Relaxed structures from a DFT study of H in place of O at the 180° domain wall on (010) in polar orthorhombic (Pca21) HfO2

They can include metastable forms and reference structures, such as a clean host or a free molecule. Learned potentials proposed many of the starting structures, and made any amorphous part.

The defect with the wall at one place (HHf72O143, charge +1), relaxed in r2SCAN+rVV10:
216
Lattice="5.0433 5.2312 0 -5.0433 5.2312 0 -0.0006 0.0002 45.3435" pbc="T T T"
O -1.308 1.549 0.003
O 1.218 3.772 0.003
O -1.302 4.082 0.011
O 3.741 4.082 0.011
O -3.831 6.305 0.006
O 1.212 6.305 0.006
O -1.308 6.781 0.003
O 1.218 9.004 0.003
Hf 0.029 2.532 1.214
Hf -2.49 5.328 1.216
Hf 2.553 5.329 1.216
Hf 0.029 7.763 1.214
O 1.757 1.901 2.239
O -0.766 5.965 2.241
O 4.277 5.965 2.241
O 1.757 7.132 2.239
O -0.83 3.38 2.839
O -3.352 4.487 2.839
O 1.691 4.487 2.839
O -0.83 8.611 2.839
Hf -2.566 2.778 3.88
Hf 2.477 2.778 3.88
Hf -0.044 5.089 3.881
Hf -0.044 10.32 3.881
O -1.295 1.421 4.876
O -3.817 6.447 4.876
O 1.226 6.447 4.876
O -1.295 6.652 4.876
O 1.236 3.839 5.254
O -1.286 4.03 5.254
O 3.758 4.03 5.254
O 1.236 9.07 5.254
Hf -0.03 2.463 6.223
Hf -2.551 5.407 6.222
Hf 2.492 5.407 6.222
Hf -0.03 7.694 6.222
O 1.793 1.935 7.221
O -0.729 5.937 7.222
O 4.315 5.937 7.221
O 1.793 7.165 7.221
O -0.723 3.317 7.938
O -3.245 4.555 7.937
O 1.798 4.555 7.938
O -0.723 8.548 7.938
Hf -2.551 2.799 8.901
Hf 2.492 2.799 8.9
Hf -0.029 5.075 8.902
Hf -0.03 10.305 8.901
O -1.296 1.402 9.886
O -3.817 6.472 9.887
O 1.225 6.471 9.888
O -1.296 6.635 9.889
O 1.241 3.853 10.293
O -1.281 4.021 10.292
O 3.763 4.02 10.294
O 1.241 9.086 10.293
Hf -0.029 2.459 11.229
Hf -2.55 5.416 11.229
Hf 2.493 5.414 11.232
Hf -0.028 7.694 11.232
O 1.796 1.935 12.244
O -0.723 5.942 12.241
O 4.323 5.938 12.239
O 1.803 7.17 12.236
O -0.706 3.317 12.957
O -3.226 4.566 12.962
O 1.818 4.562 12.964
O -0.699 8.546 12.967
Hf -2.534 2.809 13.905
Hf 2.508 2.8 13.915
Hf -0.016 5.071 13.909
Hf -0.011 10.313 13.915
O -1.284 1.412 14.899
O -3.799 6.469 14.937
O 1.233 6.476 14.901
O -1.288 6.636 14.919
O 1.257 3.84 15.314
O -1.266 4.034 15.306
O 3.78 4.028 15.31
O 1.264 9.087 15.317
Hf 2.502 5.422 16.236
Hf -0.002 7.689 16.225
Hf -0.032 2.463 16.25
Hf -2.535 5.404 16.267
O 4.298 5.948 17.265
O -0.741 5.983 17.291
O 1.795 7.173 17.269
O 1.722 1.881 17.359
O -0.742 3.345 17.939
O 1.809 4.563 17.94
O -0.68 8.594 17.948
O -3.211 4.57 18.015
Hf -2.507 2.774 18.95
Hf 2.597 2.844 18.878
Hf -0.008 5.055 18.932
Hf 0.006 10.308 18.917
O -1.162 1.434 19.93
H -3.801 6.302 20.044
O 1.258 6.398 19.956
O -1.363 6.646 19.957
O 1.263 3.683 20.237
O -1.246 4.041 20.32
O 3.793 4.071 20.286
O 1.259 9.038 20.318
Hf 2.5 5.356 21.332
Hf -0.047 7.687 21.309
Hf -0.043 2.498 21.377
Hf -2.535 5.311 21.37
O 1.693 1.817 22.294
O -0.831 5.976 22.362
O 4.192 5.995 22.375
O 1.68 7.07 22.357
O -0.847 3.352 22.943
O 1.669 4.441 22.881
O -0.822 8.576 22.91
O -3.33 4.475 22.969
Hf -2.548 2.67 24.017
Hf 2.518 2.676 23.977
Hf -0.009 5.13 24.01
Hf -0.013 10.352 24.004
O 1.247 6.345 25.144
O -3.798 6.351 25.133
O -1.278 6.694 25.144
O -1.283 1.454 25.175
O 1.153 3.655 25.165
O 3.657 4.143 25.166
O -1.375 4.153 25.188
O 1.138 8.881 25.197
Hf -0.166 2.702 26.435
Hf -2.696 5.122 26.437
Hf 2.363 5.124 26.435
Hf -0.183 7.921 26.447
O -1.877 3.344 27.432
O 3.159 3.346 27.426
O 0.643 4.489 27.416
O 0.634 9.717 27.426
O 0.766 1.82 27.985
O -1.752 6.013 27.977
O 3.279 6.003 27.995
O 0.764 7.054 27.991
Hf -0.063 0.143 29.095
Hf -0.06 5.372 29.09
Hf -2.584 7.684 29.096
Hf 2.461 7.685 29.096
O 1.172 3.803 30.047
O -1.349 4.027 30.051
O 3.693 4.024 30.05
O 1.172 9.035 30.051
O -1.325 1.396 30.425
O -3.847 6.435 30.421
O 1.195 6.432 30.422
O -1.326 6.625 30.418
Hf -0.077 2.774 31.439
Hf -2.599 5.057 31.439
Hf 2.445 5.058 31.439
Hf -0.077 8.003 31.437
O -1.899 3.296 32.395
O 3.143 3.295 32.394
O 0.622 4.535 32.395
O 0.621 9.766 32.395
O 0.644 1.91 33.107
O -1.877 5.922 33.107
O 3.165 5.921 33.108
O 0.644 7.142 33.107
Hf -0.057 0.161 34.116
Hf -0.057 5.393 34.116
Hf -2.579 7.672 34.117
Hf 2.465 7.672 34.117
O 1.196 3.832 35.061
O -1.326 4.002 35.061
O 3.717 4.002 35.061
O 1.196 9.064 35.061
O -1.313 1.384 35.465
O -3.835 6.45 35.464
O 1.208 6.451 35.465
O -1.313 6.615 35.464
Hf -0.057 2.779 36.447
Hf -2.579 5.057 36.447
Hf 2.465 5.057 36.447
Hf -0.057 8.011 36.447
O -1.883 3.301 37.416
O 3.16 3.301 37.416
O 0.638 4.536 37.416
O 0.638 9.768 37.416
O 0.64 1.918 38.132
O -1.882 5.92 38.132
O 3.161 5.92 38.132
O 0.64 7.149 38.132
Hf -0.059 0.16 39.125
Hf -0.059 5.392 39.125
Hf -2.581 7.679 39.126
Hf 2.462 7.679 39.126
O 1.199 3.825 40.1
O -1.323 4.016 40.1
O 3.72 4.016 40.1
O 1.199 9.056 40.1
O -1.317 1.408 40.477
O -3.839 6.433 40.477
O 1.204 6.433 40.477
O -1.317 6.639 40.477
Hf -0.045 2.766 41.466
Hf -2.566 5.077 41.468
Hf 2.477 5.077 41.468
Hf -0.045 7.997 41.466
O -1.776 3.371 42.517
O -4.298 4.472 42.517
O 0.745 4.472 42.517
O -1.776 8.603 42.517
O 0.674 1.889 43.111
O -1.849 5.954 43.113
O 3.195 5.954 43.113
O 0.674 7.12 43.111
Hf 2.397 2.526 44.131
Hf -0.122 5.323 44.133
Hf 4.921 5.323 44.133
Hf 2.397 7.757 44.131

The defect with the wall at one place (HHf72O143, charge +1), relaxed in r2SCAN+rVV10:
216
Lattice="5.0433 5.2312 0 -5.0433 5.2312 0 -0.0006 0.0002 45.3435" pbc="T T T"
O -1.316 1.551 0.003
O 1.212 3.774 0.004
O -1.308 4.084 0.011
O 3.735 4.084 0.011
O -3.839 6.306 0.006
O 1.205 6.306 0.006
O -1.316 6.782 0.003
O 1.212 9.005 0.004
Hf 0.022 2.533 1.214
Hf -2.497 5.33 1.215
Hf 2.546 5.33 1.215
Hf 0.022 7.764 1.214
O 1.75 1.902 2.24
O -0.773 5.966 2.241
O 4.271 5.966 2.241
O 1.75 7.133 2.24
O -0.835 3.38 2.839
O -3.358 4.487 2.839
O 1.686 4.487 2.839
O -0.835 8.612 2.839
Hf -2.57 2.778 3.88
Hf 2.473 2.778 3.88
Hf -0.049 5.09 3.881
Hf -0.049 10.321 3.881
O -1.3 1.422 4.877
O -3.821 6.447 4.877
O 1.222 6.447 4.877
O -1.3 6.653 4.877
O 1.233 3.839 5.254
O -1.289 4.03 5.254
O 3.754 4.03 5.254
O 1.233 9.07 5.254
Hf -0.033 2.463 6.222
Hf -2.555 5.407 6.222
Hf 2.489 5.407 6.222
Hf -0.033 7.694 6.222
O 1.79 1.935 7.221
O -0.733 5.937 7.222
O 4.311 5.937 7.221
O 1.79 7.165 7.221
O -0.726 3.317 7.938
O -3.248 4.555 7.938
O 1.796 4.555 7.938
O -0.726 8.548 7.938
Hf -2.553 2.798 8.901
Hf 2.49 2.799 8.9
Hf -0.031 5.075 8.901
Hf -0.032 10.306 8.901
O -1.298 1.402 9.887
O -3.819 6.472 9.887
O 1.223 6.471 9.888
O -1.298 6.635 9.889
O 1.24 3.853 10.294
O -1.282 4.021 10.293
O 3.761 4.02 10.294
O 1.24 9.086 10.294
Hf -0.03 2.459 11.228
Hf -2.552 5.416 11.229
Hf 2.492 5.414 11.232
Hf -0.029 7.693 11.232
O 1.796 1.936 12.244
O -0.723 5.941 12.241
O 4.323 5.937 12.238
O 1.803 7.17 12.236
O -0.705 3.316 12.958
O -3.226 4.566 12.964
O 1.818 4.562 12.965
O -0.699 8.545 12.968
Hf -2.535 2.808 13.906
Hf 2.507 2.801 13.915
Hf -0.017 5.071 13.909
Hf -0.012 10.312 13.915
O -1.284 1.41 14.898
O -3.799 6.47 14.934
O 1.233 6.477 14.9
O -1.289 6.634 14.917
O 1.257 3.843 15.316
O -1.266 4.031 15.307
O 3.78 4.024 15.312
O 1.263 9.089 15.319
Hf -0.03 2.46 16.248
Hf 2.504 5.423 16.236
Hf -0.001 7.686 16.224
Hf -2.533 5.406 16.263
O 1.738 1.889 17.348
O 4.314 5.939 17.255
O -0.725 5.971 17.28
O 1.809 7.179 17.261
O -0.733 3.338 17.947
O 1.819 4.567 17.95
O -3.21 4.574 18.017
O -0.682 8.582 17.956
Hf 2.584 2.846 18.888
Hf -0.013 5.052 18.936
Hf 0.001 10.295 18.916
Hf -2.511 2.782 18.951
O -1.17 1.415 19.907
O 1.258 6.421 19.932
O -1.354 6.627 19.931
H -3.795 6.346 20.007
O 1.261 3.72 20.253
O -1.249 4.012 20.33
O 3.792 4.039 20.3
O 1.258 9.076 20.329
Hf 2.521 5.382 21.312
Hf -0.022 7.669 21.295
Hf -0.027 2.471 21.357
Hf -2.513 5.34 21.353
O 1.794 1.88 22.223
O -0.716 5.911 22.279
O 4.315 5.923 22.285
O 1.803 7.14 22.274
O 1.754 4.487 22.933
O -0.766 3.311 22.984
O -3.253 4.514 23.008
O -0.746 8.535 22.958
Hf -2.572 2.749 24.013
Hf 2.486 2.752 23.978
Hf -0.039 5.057 24.009
Hf -0.041 10.282 24.002
O -3.805 6.424 24.936
O -1.285 6.621 24.945
O -1.284 1.39 24.954
O 1.239 6.413 24.952
O 1.212 3.797 25.304
O -1.313 4.008 25.33
O 3.721 4.002 25.309
O 1.2 9.03 25.335
Hf -0.052 2.451 26.345
Hf -2.58 5.363 26.344
Hf 2.472 5.359 26.349
Hf -0.06 7.675 26.351
O 1.692 1.851 27.353
O -0.835 5.956 27.358
O 4.215 5.956 27.355
O 1.688 7.078 27.359
O -0.796 3.318 27.967
O -3.319 4.487 27.964
O 1.717 4.481 27.957
O -0.803 8.557 27.96
Hf -2.527 2.689 29.014
Hf 2.514 2.688 29.015
Hf -0.003 5.124 29.013
Hf -0.001 10.357 29.014
O -1.295 1.455 30.183
O 1.161 3.668 30.204
O -1.362 4.152 30.201
O 3.681 4.151 30.198
O -3.815 6.365 30.173
O 1.228 6.363 30.173
O -1.295 6.687 30.181
O 1.161 8.899 30.204
Hf -0.163 2.697 31.446
Hf -2.679 5.132 31.444
Hf 2.365 5.132 31.443
Hf -0.162 7.927 31.446
O -1.873 3.345 32.445
O 3.171 3.345 32.444
O 0.648 4.492 32.442
O 0.648 9.723 32.442
O 0.758 1.832 33.013
O -1.764 6.005 33.012
O 3.278 6.004 33.013
O 0.757 7.064 33.013
Hf -0.06 0.146 34.102
Hf -0.06 5.377 34.102
Hf -2.582 7.691 34.104
Hf 2.461 7.69 34.105
O 1.178 3.809 35.072
O -1.344 4.03 35.072
O 3.7 4.03 35.072
O 1.178 9.04 35.072
O -1.329 1.402 35.442
O -3.851 6.436 35.442
O 1.192 6.436 35.442
O -1.329 6.633 35.442
Hf -0.075 2.775 36.448
Hf -2.596 5.065 36.448
Hf 2.447 5.065 36.449
Hf -0.075 8.007 36.448
O -1.888 3.308 37.422
O 3.155 3.308 37.422
O 0.633 4.533 37.422
O 0.633 9.764 37.422
O 0.643 1.914 38.124
O -1.879 5.929 38.124
O 3.164 5.929 38.124
O 0.643 7.145 38.124
Hf -0.067 0.161 39.124
Hf -0.067 5.392 39.124
Hf -2.589 7.683 39.124
Hf 2.454 7.683 39.124
O 1.19 3.825 40.102
O -1.332 4.02 40.102
O 3.712 4.02 40.102
O 1.19 9.056 40.102
O -1.326 1.412 40.475
O -3.848 6.433 40.475
O 1.195 6.433 40.475
O -1.326 6.643 40.475
Hf -0.053 2.767 41.467
Hf -2.575 5.08 41.468
Hf 2.469 5.08 41.468
Hf -0.053 7.998 41.467
O -1.782 3.375 42.518
O -4.304 4.472 42.519
O 0.739 4.472 42.519
O -1.782 8.606 42.518
O 0.668 1.89 43.111
O -1.855 5.957 43.112
O 3.189 5.957 43.112
O 0.668 7.121 43.111
Hf 2.389 2.528 44.131
Hf -0.129 5.324 44.132
Hf 4.914 5.324 44.132
Hf 2.389 7.759 44.131
